Relaxed structures: Im-3m Li(100) on I4/mcm Fe2B(001)

2 cells of Li(100) on 1 of Fe2B(001), with [011] along [010]; the film is strained by +3.4% and +3.4% in the plane and −4.5% along its normal. The learned potential PET-MAD placed the film on the substrate, for up to three pairs of terminations. DFT then relaxed up to 6 Å on each side of the interface, with the rest of the substrate held and the rest of the film rigid, and the same atoms of each slab alone.

The interface (B12Fe24Li14), relaxed in r2SCAN+rVV10:
50
Lattice="5.0809 0 0 0 5.0809 0 0 0 34.56" pbc="T T F"
Fe 1.692 0.849 6.691
Fe 4.232 1.692 6.691
Fe 0.849 3.389 6.691
Fe 3.389 4.232 6.691
B 0 0 7.748
B 2.541 2.541 7.748
Fe 3.389 0.849 8.804
Fe 0.849 1.692 8.804
Fe 4.232 3.389 8.804
Fe 1.692 4.232 8.804
B 0 0 9.861
B 2.541 2.541 9.861
Fe 1.692 0.849 10.917
Fe 4.232 1.692 10.917
Fe 0.849 3.389 10.917
Fe 3.389 4.232 10.917
B 0 0 11.974
B 2.541 2.541 11.974
Fe 3.389 0.849 13.03
Fe 0.849 1.692 13.03
Fe 4.232 3.389 13.03
Fe 1.692 4.232 13.03
B 0 0 14.081
B 2.54 2.541 14.081
Fe 1.689 0.851 15.149
Fe 4.23 1.69 15.149
Fe 0.85 3.391 15.149
Fe 3.391 4.23 15.149
B 5.08 0 16.208
B 2.54 2.541 16.208
Fe 3.387 0.847 17.267
Fe 0.847 1.693 17.267
Fe 4.233 3.388 17.268
Fe 1.692 4.234 17.268
B 5.08 0 18.109
B 2.54 2.541 18.109
Li 1.672 0.869 19.483
Li 4.212 1.671 19.483
Li 0.869 3.409 19.486
Li 3.409 4.212 19.486
Li 0.009 0.001 21.63
Li 2.549 2.538 21.63
Li 0.01 2.54 22.982
Li 2.55 5.08 22.982
Li 0.007 0.001 24.598
Li 2.548 2.541 24.598
Li 2.547 0.006 26.177
Li 0.007 2.546 26.177
Li 0.003 0.007 27.934
Li 2.544 2.547 27.934

The strained slab of Im-3m Li(100) alone (Li14), relaxed in r2SCAN+rVV10:
14
Lattice="5.0809 0 0 0 5.0809 0 0 0 23.04" pbc="T T F"
Li 0.012 0.003 6.566
Li 2.553 2.543 6.566
Li 2.556 0.001 8.324
Li 0.015 2.542 8.324
Li 2.558 2.537 9.903
Li 0.017 5.078 9.903
Li 0.018 2.536 11.522
Li 2.559 5.076 11.522
Li 2.557 2.537 13.138
Li 0.016 5.077 13.138
Li 2.556 0.002 14.716
Li 0.016 2.542 14.716
Li 0.012 0.003 16.474
Li 2.553 2.543 16.474

The interface (B12Fe24Li14), relaxed in r2SCAN+rVV10:
50
Lattice="5.0809 0 0 0 5.0809 0 0 0 35.84" pbc="T T F"
B 0 0 6.751
Fe 3.389 0.849 7.808
Fe 0.849 1.692 7.808
Fe 4.232 3.389 7.808
Fe 1.692 4.232 7.808
B 0 0 8.864
B 2.541 2.541 8.864
Fe 1.692 0.849 9.921
Fe 4.232 1.692 9.921
Fe 0.849 3.389 9.921
Fe 3.389 4.232 9.921
B 0 0 10.977
B 2.541 2.541 10.977
Fe 3.389 0.849 12.033
Fe 0.849 1.692 12.033
Fe 4.232 3.389 12.033
Fe 1.692 4.232 12.033
B 0 0 13.09
B 2.541 2.541 13.09
Fe 1.683 0.837 14.148
Fe 4.244 1.682 14.148
Fe 0.837 3.399 14.148
Fe 3.399 4.244 14.148
B 2.541 2.54 15.128
B 0.001 0 15.272
Fe 3.366 0.878 16.266
Fe 0.879 1.716 16.266
Fe 4.203 3.365 16.266
Fe 1.717 4.202 16.266
B 0.001 0 17.22
B 2.542 2.54 17.417
Fe 1.621 0.829 18.396
Fe 4.253 1.62 18.395
Fe 0.831 3.461 18.396
Fe 3.462 4.251 18.395
B 2.542 2.54 19.241
Li 3.408 0.914 20.68
Li 0.919 1.679 20.683
Li 4.168 3.404 20.679
Li 1.681 4.165 20.68
Li 2.557 2.536 22.865
Li 0.015 5.075 22.879
Li 0.017 2.535 24.202
Li 2.557 5.075 24.202
Li 2.555 2.537 25.818
Li 0.014 5.077 25.818
Li 2.554 0.001 27.396
Li 0.014 2.542 27.396
Li 0.01 0.002 29.154
Li 2.551 2.542 29.154

The interface (B12Fe24Li14), relaxed in r2SCAN+rVV10:
50
Lattice="5.0809 0 0 0 5.0809 0 0 0 36" pbc="T T F"
B 0 0 6.544
B 2.541 2.541 6.544
Fe 3.389 0.849 7.601
Fe 0.849 1.692 7.601
Fe 4.232 3.389 7.601
Fe 1.692 4.232 7.601
B 0 0 8.657
B 2.541 2.541 8.657
Fe 1.692 0.849 9.713
Fe 4.232 1.692 9.713
Fe 0.849 3.389 9.713
Fe 3.389 4.232 9.713
B 0 0 10.77
B 2.541 2.541 10.77
Fe 3.389 0.849 11.826
Fe 0.849 1.692 11.826
Fe 4.232 3.389 11.826
Fe 1.692 4.232 11.826
B 0 0 12.883
B 2.541 2.541 12.883
Fe 1.712 0.862 13.943
Fe 4.218 1.711 13.944
Fe 0.863 3.369 13.943
Fe 3.369 4.218 13.944
B 0 0 14.88
B 2.54 2.54 15.093
Fe 3.447 0.805 16.075
Fe 0.806 1.635 16.073
Fe 4.273 3.447 16.072
Fe 1.635 4.277 16.072
B 2.541 2.54 16.991
B 5.08 0 17.402
Fe 1.765 0.921 18.19
Fe 4.159 1.765 18.191
Fe 0.915 3.313 18.177
Fe 3.317 4.156 18.192
Li 0.009 5.07 19.855
Li 2.514 2.55 20.135
Li 2.55 0.008 20.897
Li 5.057 2.528 20.9
Li 0.001 5.069 22.824
Li 2.532 2.531 22.957
Li 5.076 2.528 24.527
Li 2.535 5.068 24.527
Li 2.533 2.529 26.144
Li 5.073 5.07 26.144
Li 5.073 2.534 27.722
Li 2.532 5.075 27.722
Li 2.529 2.535 29.48
Li 5.069 5.076 29.48
